Relaxed surfaces of Ga2Co21B6 (Fm-3m)

Miller indices refer to the conventional cell with roughly a = 10.4 Å. A slab's termination, or an adsorbate's site, needn't be the most stable one. Unless it was free, the lattice is the bulk crystal's, which may come from another functional.

A (111) slab (12 B, 42 Co and 4 Ga atoms, net moment 49.9 μB), relaxed in RPBE with the first 29 atoms held:
58
Lattice="7.4561 0 0 -3.7281 6.4572 0 0 0 25.3012" pbc="T T F"
Ga 3.728 2.152 5.577
Co 0 4.305 5.822
Co -1.228 2.15 5.856
Co 1.228 2.15 5.856
Co -2.481 4.318 5.856
Co 2.481 4.318 5.856
Co -1.252 6.446 5.856
Co 1.252 6.446 5.856
Co 0 0 6.609
B 0 1.905 7.482
B -2.078 5.505 7.482
B 2.078 5.505 7.482
Co -1.248 3.584 7.837
Co 1.248 3.584 7.837
Co 0 5.746 7.837
Co 1.89 1.091 8.042
Co 5.566 1.091 8.042
Co 3.728 4.275 8.042
Co 0 2.026 9.52
Co -1.973 5.444 9.52
Co 1.973 5.444 9.52
Co 3.728 0.704 9.8
Co 2.474 2.876 9.8
Co 4.982 2.876 9.8
B 1.657 0.957 10.157
B 5.799 0.957 10.157
B 3.728 4.544 10.157
Ga 0 4.305 10.326
Co 0 0 10.953
Co -1.221 2.153 11.853
Co 1.221 2.153 11.853
Co 3.728 2.152 11.857
Co -2.474 4.323 11.853
Co 2.474 4.323 11.853
Co -1.253 6.438 11.853
Co 1.253 6.438 11.853
Co 0 4.305 12.755
Ga 0 0 13.345
B -1.661 3.346 13.552
B 1.661 3.346 13.552
B 0 6.223 13.552
Co 2.453 1.416 13.909
Co 5.003 1.416 13.909
Co 3.728 3.624 13.909
Co 0 2.252 14.173
Co -1.778 5.331 14.173
Co 1.778 5.331 14.173
Co -1.721 3.311 15.617
Co 1.721 3.311 15.617
Co 0 6.292 15.617
Co 1.26 0.727 15.907
Co 6.196 0.727 15.907
Co 3.728 5.002 15.907
Ga 3.728 2.152 16.198
B 0 2.375 16.201
B -1.672 5.27 16.201
B 1.672 5.27 16.201
Co 0 4.305 16.959

A (111) slab (12 B, 42 Co and 4 Ga atoms, net moment 49.9 μB), relaxed in RPBE with the first 29 atoms held:
58
Lattice="7.4561 0 0 -3.7281 6.4572 0 0 0 25.3012" pbc="T T F"
Co 0 4.305 5.85
Ga 3.728 2.152 6.609
B 0 2.375 6.606
B -1.671 5.27 6.606
B 1.671 5.27 6.606
Co 1.26 0.727 6.904
Co 6.196 0.727 6.904
Co 3.728 5.002 6.904
Co -1.722 3.311 7.19
Co 1.722 3.311 7.19
Co 0 6.293 7.19
Co 0 2.258 8.634
Co -1.772 5.328 8.634
Co 1.772 5.328 8.634
Co 2.454 1.417 8.899
Co 5.002 1.417 8.899
Co 3.728 3.623 8.899
B -1.657 3.348 9.262
B 1.657 3.348 9.262
B 0 6.218 9.262
Ga 0 0 9.431
Co 0 4.305 10.059
Co -1.22 2.152 10.953
Co 1.22 2.152 10.953
Co 3.728 2.152 10.953
Co -2.474 4.325 10.953
Co 2.474 4.325 10.953
Co -1.254 6.437 10.953
Co 1.254 6.437 10.953
Co 0 0 11.836
Ga 0 4.305 12.494
B 1.656 0.956 12.645
B 5.8 0.956 12.645
B 3.728 4.545 12.645
Co 3.728 0.714 12.994
Co 2.482 2.872 12.994
Co 4.974 2.872 12.994
Co 0 1.978 13.319
Co -2.015 5.468 13.319
Co 2.015 5.468 13.319
Co 1.907 1.101 14.777
Co 5.549 1.101 14.777
Co 3.728 4.255 14.777
Co -1.251 3.582 14.967
Co 1.251 3.582 14.967
Co 0 5.75 14.967
B 0 1.91 15.341
B -2.074 5.502 15.341
B 2.074 5.502 15.341
Co 0 0 16.197
Co -1.23 2.151 16.959
Co 1.23 2.151 16.959
Co -2.48 4.316 16.959
Co 0 4.305 16.978
Co 2.48 4.316 16.959
Co -1.25 6.447 16.959
Co 1.25 6.447 16.959
Ga 3.728 2.152 17.248

A (111) slab with O added as an adsorbate (12 B, 42 Co, 4 Ga and 1 O atoms, net moment 50.7 μB), relaxed in RPBE with the first 29 atoms held:
59
Lattice="7.4561 0 0 -3.7281 6.4572 0 0 0 25.3012" pbc="T T F"
Ga 3.728 2.152 5.577
Co 0 4.305 5.822
Co -1.228 2.15 5.856
Co 1.228 2.15 5.856
Co -2.481 4.318 5.856
Co 2.481 4.318 5.856
Co -1.252 6.446 5.856
Co 1.252 6.446 5.856
Co 0 0 6.609
B 0 1.905 7.482
B -2.078 5.505 7.482
B 2.078 5.505 7.482
Co -1.248 3.584 7.837
Co 1.248 3.584 7.837
Co 0 5.746 7.837
Co 1.89 1.091 8.042
Co 5.566 1.091 8.042
Co 3.728 4.275 8.042
Co 0 2.026 9.52
Co -1.973 5.444 9.52
Co 1.973 5.444 9.52
Co 3.728 0.704 9.8
Co 2.474 2.876 9.8
Co 4.982 2.876 9.8
B 1.657 0.957 10.157
B 5.799 0.957 10.157
B 3.728 4.544 10.157
Ga 0 4.305 10.326
Co 0 0 10.953
Co -1.217 2.151 11.846
Co -2.473 4.328 11.846
Co 1.225 2.155 11.853
Co 3.738 2.158 11.853
Co 2.471 4.329 11.869
Co -1.249 6.44 11.853
Co 1.257 6.432 11.869
Co 0.004 4.307 12.765
Ga 3.715 6.449 13.34
B -1.675 3.337 13.522
B 1.652 3.35 13.555
B -0.001 6.213 13.555
Co 2.45 1.414 13.902
Co 5.001 1.398 13.913
Co 3.712 3.632 13.913
Co -0.013 2.241 14.152
Co -1.794 5.325 14.152
Co 1.792 5.339 14.241
Co -1.768 3.284 15.578
Co 1.701 3.308 15.605
Co -0.013 6.276 15.605
Co 1.314 0.758 15.898
Co 6.216 0.814 15.95
Co 3.813 4.976 15.95
Ga 3.689 2.13 16.21
B 0.011 2.413 16.178
B -1.633 5.26 16.178
B 1.61 5.234 16.47
Co -0.101 4.246 17.013
O 2.563 5.785 17.293
